Relaxed crystal structures

Ag2GaBO4 (R-3m), relaxed in r2SCAN:
{"group": "R-3m", "cell": {"a": 3.04, "c": 38.182}, "sites": [["Ag", "6c", 0, 0, 0.4139], ["Ga", "3a", 0, 0, 0], ["B", "3b", 0, 0, 0.5], ["O", "6c", 0, 0, 0.3591], ["O", "6c", 0, 0, 0.4674]]}

Ag2GaBO4 (P42/mcm), relaxed in r2SCAN:
{"group": "P4_2/mcm", "cell": {"a": 4.025, "c": 11.838}, "sites": [["B", "2b", 0, 0, 0.25], ["Ga", "2d", 0.5, 0.5, 0.25], ["O", "8o", 0.2127, 0.2127, 0.1764], ["Ag", "4i", 0.238, 0.238, 0]]}

Ag2GaBO4 (Pmn21), relaxed in r2SCAN:
{"group": "Pmn2_1", "cell": {"a": 5.637, "b": 6.368, "c": 5.009}, "sites": [["B", "2a", 0, 0.8617, 0], ["Ga", "2a", 0.5, 0.8922, 0.0026], ["O", "4b", 0.221, 0.7435, 0.9205], ["O", "2a", 0, 0.0678, 0.8688], ["O", "2a", 0.5, 0.1256, 0.7929], ["Ag", "4b", 0.2483, 0.3884, 0.968]]}

Ag2GaBO4 (P1), relaxed in r2SCAN:
{"group": "P1", "cell": {"a": 8.974, "b": 5.933, "c": 12.84, "alpha": 93.15, "beta": 90.11, "gamma": 59.89}, "sites": [["Ga", "1a", 0, 0, 0], ["Ga", "1a", 0.3321, 0.0084, -0.0044], ["Ga", "1a", 0.6669, 0.0024, -0.0016], ["Ga", "1a", -0.0003, 0.5073, 0.0012], ["Ga", "1a", 0.3342, 0.4981, -0.0043], ["Ga", "1a", 0.6654, 0.505, -0.0018], ["O", "1a", 0.1064, 0.1817, 0.0769], ["O", "1a", 0.4426, 0.1799, 0.076], ["O", "1a", 0.7704, 0.1874, 0.0779], ["O", "1a", 0.1118, 0.6794, 0.0776], ["O", "1a", 0.4358, 0.6851, 0.0728], ["O", "1a", 0.7741, 0.6838, 0.0799], ["O", "1a", 0.227, 0.3238, 0.9161], ["O", "1a", 0.5628, 0.3219, 0.9187], ["O", "1a", 0.8904, 0.3251, 0.9236], ["O", "1a", 0.2226, 0.8299, 0.9189], ["O", "1a", 0.5593, 0.8214, 0.9184], ["O", "1a", 0.8949, 0.8231, 0.9209], ["Ag", "1a", 0.1433, 0.2225, 0.2373], ["Ag", "1a", 0.4789, 0.2195, 0.2469], ["Ag", "1a", 0.8147, 0.1659, 0.2351], ["Ag", "1a", 0.1434, 0.7162, 0.2478], ["Ag", "1a", 0.4733, 0.7089, 0.2288], ["Ag", "1a", 0.8012, 0.6964, 0.2546], ["Ag", "1a", 0.2782, 0.2737, 0.7409], ["Ag", "1a", 0.6183, 0.2929, 0.7492], ["Ag", "1a", 0.9472, 0.2925, 0.768], ["Ag", "1a", 0.2881, 0.7504, 0.7622], ["Ag", "1a", 0.6168, 0.8035, 0.7583], ["Ag", "1a", 0.9548, 0.797, 0.7499], ["O", "1a", 1.0237, -0.0551, 0.546], ["O", "1a", 0.3567, 0.288, 0.5366], ["O", "1a", 0.7108, 0.5756, 0.5259], ["O", "1a", 0.2142, 0.066, 0.4708], ["O", "1a", 0.5267, 0.4329, 0.4508], ["O", "1a", 0.8616, 0.7743, 0.46], ["B", "1a", 0.1025, 0.0971, 0.5504], ["B", "1a", 0.4363, 0.4377, 0.5388], ["B", "1a", 0.7721, 0.7471, 0.5415], ["O", "1a", 0.0688, 0.2723, 0.6309], ["O", "1a", 0.4304, 0.5786, 0.626], ["O", "1a", 0.7388, 0.8855, 0.6339], ["B", "1a", 0.2758, 0.2339, 0.4551], ["B", "1a", 0.6067, 0.5827, 0.4464], ["B", "1a", 0.9415, 0.9232, 0.4581], ["O", "1a", 0.2513, 0.3433, 0.3626], ["O", "1a", 0.5814, 0.7326, 0.3658], ["O", "1a", 0.9437, 1.0383, 0.3712]]}

Ag2GaBO4 (P-1), relaxed in r2SCAN:
{"group": "P-1", "cell": {"a": 5.982, "b": 5.178, "c": 25.61, "alpha": 89.25, "beta": 84.82, "gamma": 89.2}, "sites": [["Ag", "2i", 0.1256, 0.2492, -0.0003], ["Ag", "2i", 0.6247, 0.2512, -0.0001], ["O", "2i", 0.0921, 0.2427, 0.0819], ["O", "2i", 0.5916, 0.2469, 0.0824], ["O", "2i", 0.3426, 0.7439, 0.0827], ["O", "2i", 0.8406, 0.7449, 0.0826], ["Ga", "2i", 0.0757, 0.5726, 0.1209], ["Ga", "2i", 0.5766, 0.5772, 0.1229], ["Ga", "2i", 0.3286, 0.0757, 0.1211], ["Ga", "2i", 0.8242, 0.0768, 0.1217], ["O", "2i", 0.0604, 0.9053, 0.1598], ["O", "2i", 0.561, 0.9097, 0.1619], ["O", "2i", 0.3081, 0.4045, 0.1609], ["O", "2i", 0.8136, 0.4057, 0.1611], ["Ag", "2i", 0.0693, 0.9135, 0.2388], ["Ag", "2i", 0.5722, 0.9242, 0.2484], ["Ag", "2i", 0.3208, 0.4085, 0.2439], ["Ag", "2i", 0.8224, 0.4062, 0.2467], ["O", "2i", 0.4727, 0.7219, 0.3904], ["O", "2i", 0.0465, 0.0629, 0.4026], ["B", "2i", 0.5991, 0.9423, 0.3941], ["B", "2i", 0.1582, 0.2955, 0.4081], ["O", "2i", 0.5761, 0.0646, 0.4396], ["O", "2i", 0.1421, 0.4161, 0.4541], ["O", "2i", 0.7476, 0.0011, 0.3498], ["O", "2i", 0.2615, 0.3855, 0.3611], ["B", "2i", -0.0225, -0.0011, 0.3533], ["B", "2i", 0.4268, 0.5651, 0.3504], ["O", "2i", 0.1279, -0.0683, 0.3142], ["O", "2i", 0.5351, 0.5662, 0.3015], ["Ag", "2i", 0.1199, 0.1882, 0.527], ["Ag", "2i", 0.6553, 0.2933, 0.5072]]}

Ag2GaBO4 (P-3), relaxed in r2SCAN:
{"group": "P-3", "cell": {"a": 5.08, "c": 25.26}, "sites": [["Ga", "1a", 0, 0, 0], ["Ga", "2d", "1/3", "2/3", -0.0005], ["O", "6g", 0.332, -0.0029, 0.0404], ["Ag", "6g", 0.3268, -0.0042, 0.1238], ["O", "6g", 0.3653, 0.0997, 0.2057], ["B", "2d", "2/3", "1/3", 0.209], ["Ga", "2c", 0, 0, 0.2493], ["O", "6g", 0.6352, 0.8982, 0.2928], ["B", "2d", "1/3", "2/3", 0.2895], ["Ag", "6g", 0.6753, 0, 0.3746], ["O", "6g", 0.7372, 0.102, 0.4564], ["B", "2d", "2/3", "1/3", 0.4598], ["Ga", "1b", 0, 0, 0.5]]}

Ag2GaBO4 (P21/c), relaxed in r2SCAN:
{"group": "P2_1/n", "cell": {"a": 6.965, "b": 10.312, "c": 5.015, "beta": 91.31}, "sites": [["B", "4e", 0.193, 0.3853, 0.3123], ["Ga", "4e", 0.4605, 0.1478, 0.3075], ["O", "4e", 0.0143, 0.3469, 0.1694], ["O", "4e", 0.3592, 0.3099, 0.2189], ["O", "4e", 0.2703, 0.0261, 0.2414], ["O", "4e", 0.6746, 0.1339, 0.1037], ["Ag", "4e", 0.9801, 0.1163, 0.3048], ["Ag", "4e", 0.6954, 0.3833, 0.3032]]}

Ag2GaBO4 (P21/c), relaxed in r2SCAN:
{"group": "P2_1/n", "cell": {"a": 8.736, "b": 5.061, "c": 8.25, "beta": 81.87}, "sites": [["Ga", "4e", 0.33, 0.815, 0.5682], ["B", "4e", 0.0576, 0.8063, 0.8018], ["O", "4e", 0.8907, 0.7266, 0.8417], ["O", "4e", 0.1212, 0.7264, 0.6297], ["O", "4e", 0.1477, 0.6755, 0.9144], ["O", "4e", 0.0621, 0.0973, 0.813], ["Ag", "4e", 0.7342, 0.6956, 0.6507], ["Ag", "4e", 0.5017, 0.2494, 0.0824]]}

Ag2GaBO4 (Cmc21), relaxed in r2SCAN:
{"group": "Cmc2_1", "cell": {"a": 5.639, "b": 12.711, "c": 5.017}, "sites": [["Ag", "8b", 0.2477, 0.056, 0], ["Ga", "4a", 0, 0.1962, 0.4678], ["B", "4a", 0, 0.3189, 0.9698], ["O", "4a", 0, 0.2155, 0.1016], ["O", "4a", 0, 0.3126, 0.6786], ["O", "8b", 0.2214, 0.3779, 0.0502]]}

Ag2GaBO4 (P-1), relaxed in r2SCAN:
{"group": "P-1", "cell": {"a": 5.532, "b": 6.409, "c": 5.137, "alpha": 91.91, "beta": 89.68, "gamma": 93.43}, "sites": [["B", "2i", 0.7441, 0.8549, 0.7964], ["Ga", "2i", 0.7591, 0.102, 0.313], ["O", "2i", 0.7712, 0.0537, 0.6659], ["O", "2i", 0.7341, 0.8798, 0.0829], ["O", "2i", 0.0431, 0.2726, 0.2715], ["O", "2i", 0.4856, 0.2597, 0.2969], ["Ag", "2i", 0.9143, 0.3806, 0.7832], ["Ag", "2i", 0.4155, 0.4117, 0.7608]]}

Ag2GaBO4 (P-1), relaxed in r2SCAN:
{"group": "P-1", "cell": {"a": 5.499, "b": 6.757, "c": 5.093, "alpha": 91.52, "beta": 90.22, "gamma": 71.56}, "sites": [["B", "2i", 0.8054, 0.8563, 0.8063], ["Ga", "2i", 0.6994, 0.1001, 0.3192], ["O", "2i", 0.6991, 0.0568, 0.6769], ["O", "2i", 0.8159, 0.8769, 0.0928], ["O", "2i", 0.9297, 0.2525, 0.2953], ["O", "2i", 0.3658, 0.2745, 0.2638], ["Ag", "2i", 0.7169, 0.3784, 0.8212], ["Ag", "2i", 0.2044, 0.4075, 0.7132]]}

Na2GaBO4 (P21/c), relaxed in r2SCAN:
{"group": "P2_1/n", "cell": {"a": 7.164, "b": 9.574, "c": 4.933, "beta": 91.13}, "sites": [["B", "4e", 0.2168, 0.4, 0.3001], ["Ga", "4e", 0.4868, 0.1675, 0.2895], ["O", "4e", 0.0621, 0.335, 0.149], ["O", "4e", 0.4112, 0.3523, 0.2227], ["O", "4e", 0.2832, 0.0543, 0.2392], ["O", "4e", 0.6975, 0.1333, 0.0954], ["Na", "4e", 0.989, 0.1174, 0.2709], ["Na", "4e", 0.761, 0.3913, 0.2672]]}

Na2GaBO4 (P-1), relaxed in r2SCAN:
{"group": "P-1", "cell": {"a": 5.53, "b": 6.051, "c": 5.062, "alpha": 89.75, "beta": 89.98, "gamma": 77.16}, "sites": [["B", "2i", 0.7911, 0.8374, 0.7992], ["Ga", "2i", 0.7183, 0.1186, 0.2961], ["O", "2i", 0.7334, 0.0505, 0.6524], ["O", "2i", 0.7786, 0.8763, 0.0827], ["O", "2i", 0.9496, 0.3038, 0.2636], ["O", "2i", 0.3991, 0.3105, 0.2637], ["Na", "2i", 0.9084, 0.3636, 0.7436], ["Na", "2i", 0.4114, 0.3705, 0.7506]]}

Ag2GaBO4 (P-1), relaxed in r2SCAN:
{"group": "P-1", "cell": {"a": 3.037, "b": 10.447, "c": 12.42, "alpha": 104.96, "beta": 94.55, "gamma": 90.83}, "sites": [["Ag", "2i", 0.0001, 0.2544, 0.1885], ["Ag", "2i", 0.1618, 0.0649, 0.3415], ["Ag", "2i", 0.2752, 0.4202, 0.0577], ["Ag", "2i", 0.3033, 0.6845, 0.5853], ["Ga", "2i", 0.2371, 0.0753, 0.9329], ["Ga", "2i", 0.2926, 0.7644, 0.1929], ["B", "2i", 0.1748, 0.2363, 0.5992], ["B", "2i", 0.4375, 0.5444, 0.2982], ["O", "2i", 0.0454, 0.8297, 0.4979], ["O", "2i", 0.1899, 0.1887, 0.6932], ["O", "2i", 0.2312, 0.8961, 0.956], ["O", "2i", 0.2413, 0.2602, 0.9136], ["O", "2i", 0.2955, 0.5825, 0.2038], ["O", "2i", 0.2906, 0.9481, 0.1764], ["O", "2i", 0.3547, 0.3641, 0.6086], ["O", "2i", 0.3702, 0.4186, 0.3046]]}

Na2GaBO4 (P-1), relaxed in r2SCAN:
{"group": "P-1", "cell": {"a": 3.117, "b": 9.785, "c": 12.1, "alpha": 106.89, "beta": 97.03, "gamma": 87.2}, "sites": [["Na", "2i", 0.2697, 0.1984, 0.2075], ["Na", "2i", -0.1094, 0.0101, 0.3632], ["Na", "2i", -0.167, 0.3863, 0.0759], ["Na", "2i", 0.1427, 0.6412, 0.5576], ["Ga", "2i", 0.2171, 0.0746, 0.9314], ["Ga", "2i", 0.3583, 0.7489, 0.1862], ["B", "2i", 0.459, 0.2485, 0.5685], ["B", "2i", 0.5768, 0.5063, 0.2795], ["O", "2i", -0.397, 0.8127, 0.5468], ["O", "2i", 0.5769, 0.1777, 0.6496], ["O", "2i", 0.2478, 0.8825, 0.9517], ["O", "2i", 0.1834, 0.2732, 0.9102], ["O", "2i", 0.389, 0.5533, 0.1886], ["O", "2i", 0.3269, 0.9542, 0.1829], ["O", "2i", 0.3997, 0.4011, 0.6036], ["O", "2i", 0.7488, 0.3751, 0.2649]]}
